Relaxed structures: Fm-3m MgO(100) on F-43m YNiSb(100)

9 cells of MgO(100) on 4 of YNiSb(100), with [01-1] along [01-1]; the film is strained by +0.6% and +0.6% in the plane and −0.1% along its normal. The learned potential PET-MAD placed the film on the substrate, for up to three pairs of terminations. DFT then relaxed up to 6 Å on each side of the interface, with the rest of the substrate held and the rest of the film rigid, and the same atoms of each slab alone.

The strained slab of Fm-3m MgO(100) alone (81 Mg and 81 O atoms), relaxed in r2SCAN+rVV10:
162
Lattice="0 8.9265 0 -8.9265 0 0 0 0 30.24" pbc="T T F"
O -6.707 1.489 6.723
O -3.732 1.489 6.723
O -0.756 1.489 6.723
O -6.707 4.465 6.723
O -3.732 4.465 6.723
O -0.756 4.465 6.723
O -6.707 7.44 6.723
O -3.732 7.44 6.723
O -0.756 7.44 6.723
Mg -8.195 0.002 6.764
Mg -5.22 0.002 6.764
Mg -2.244 0.002 6.764
Mg -8.195 2.977 6.764
Mg -5.22 2.977 6.764
Mg -2.244 2.977 6.764
Mg -8.195 5.953 6.764
Mg -5.22 5.953 6.764
Mg -2.244 5.953 6.764
O -8.195 0.002 8.844
O -5.22 0.002 8.844
O -2.244 0.002 8.844
Mg -6.707 1.489 8.837
Mg -3.732 1.489 8.837
Mg -0.756 1.489 8.837
O -8.195 2.977 8.844
O -5.22 2.977 8.844
O -2.244 2.977 8.844
Mg -6.707 4.465 8.837
Mg -3.732 4.465 8.837
Mg -0.756 4.465 8.837
O -8.195 5.953 8.844
O -5.22 5.953 8.844
O -2.244 5.953 8.844
Mg -6.707 7.44 8.837
Mg -3.732 7.44 8.837
Mg -0.756 7.44 8.837
Mg -8.195 0.002 10.936
Mg -5.219 0.002 10.936
Mg -2.244 0.002 10.936
O -6.707 1.489 10.935
O -3.732 1.489 10.935
O -0.756 1.489 10.935
Mg -8.195 2.977 10.936
Mg -5.219 2.977 10.936
Mg -2.244 2.977 10.936
O -6.707 4.465 10.935
O -3.732 4.465 10.935
O -0.756 4.465 10.935
Mg -8.195 5.953 10.936
Mg -5.219 5.953 10.936
Mg -2.244 5.953 10.936
O -6.707 7.44 10.935
O -3.732 7.44 10.935
O -0.756 7.44 10.935
O -8.195 0.002 13.03
O -5.219 0.002 13.03
O -2.244 0.002 13.03
Mg -6.707 1.489 13.03
Mg -3.731 1.489 13.03
Mg -0.756 1.489 13.03
O -8.195 2.977 13.03
O -5.219 2.977 13.03
O -2.244 2.977 13.03
Mg -6.707 4.465 13.03
Mg -3.731 4.465 13.03
Mg -0.756 4.465 13.03
O -8.195 5.953 13.03
O -5.219 5.953 13.03
O -2.244 5.953 13.03
Mg -6.707 7.44 13.03
Mg -3.731 7.44 13.03
Mg -0.756 7.44 13.03
Mg -8.195 0.002 15.121
Mg -5.219 0.002 15.121
Mg -2.244 0.002 15.121
O -6.707 1.489 15.121
O -3.731 1.489 15.121
O -0.756 1.489 15.121
Mg -8.195 2.977 15.121
Mg -5.219 2.977 15.121
Mg -2.244 2.977 15.121
O -6.707 4.465 15.121
O -3.731 4.465 15.121
O -0.756 4.465 15.121
Mg -8.195 5.953 15.121
Mg -5.219 5.953 15.121
Mg -2.244 5.953 15.121
O -6.707 7.44 15.121
O -3.731 7.44 15.121
O -0.756 7.44 15.121
O -8.195 0.002 17.212
O -5.219 0.002 17.212
O -2.244 0.002 17.212
Mg -6.707 1.489 17.212
Mg -3.731 1.489 17.212
Mg -0.756 1.489 17.212
O -8.195 2.977 17.212
O -5.219 2.977 17.212
O -2.244 2.977 17.212
Mg -6.707 4.465 17.212
Mg -3.731 4.465 17.212
Mg -0.756 4.465 17.212
O -8.195 5.953 17.212
O -5.219 5.953 17.212
O -2.244 5.953 17.212
Mg -6.707 7.44 17.212
Mg -3.731 7.44 17.212
Mg -0.756 7.44 17.212
Mg -8.197 0.001 19.305
Mg -5.221 0.001 19.305
Mg -2.246 0.001 19.305
O -6.709 1.489 19.288
O -3.733 1.489 19.288
O -0.758 1.489 19.288
Mg -8.197 2.977 19.305
Mg -5.221 2.977 19.305
Mg -2.246 2.977 19.305
O -6.709 4.464 19.288
O -3.733 4.464 19.288
O -0.758 4.464 19.288
Mg -8.197 5.952 19.305
Mg -5.221 5.952 19.305
Mg -2.246 5.952 19.305
O -6.709 7.44 19.288
O -3.733 7.44 19.288
O -0.758 7.44 19.288
O -8.197 0.001 21.375
O -5.222 0.001 21.375
O -2.247 0.001 21.375
Mg -6.709 1.489 21.394
Mg -3.734 1.489 21.394
Mg -0.758 1.489 21.394
O -8.197 2.977 21.375
O -5.222 2.977 21.375
O -2.247 2.977 21.375
Mg -6.709 4.465 21.394
Mg -3.734 4.465 21.394
Mg -0.758 4.465 21.394
O -8.197 5.952 21.375
O -5.222 5.952 21.375
O -2.247 5.952 21.375
Mg -6.709 7.44 21.394
Mg -3.734 7.44 21.394
Mg -0.758 7.44 21.394
Mg -8.197 0.001 23.476
Mg -5.222 0.001 23.476
Mg -2.246 0.001 23.476
O -6.709 1.489 23.494
O -3.733 1.489 23.494
O -0.758 1.489 23.494
Mg -8.197 2.977 23.476
Mg -5.222 2.977 23.476
Mg -2.246 2.977 23.476
O -6.709 4.465 23.494
O -3.733 4.465 23.494
O -0.758 4.465 23.494
Mg -8.197 5.952 23.476
Mg -5.222 5.952 23.476
Mg -2.246 5.952 23.476
O -6.709 7.44 23.494
O -3.733 7.44 23.494
O -0.758 7.44 23.494
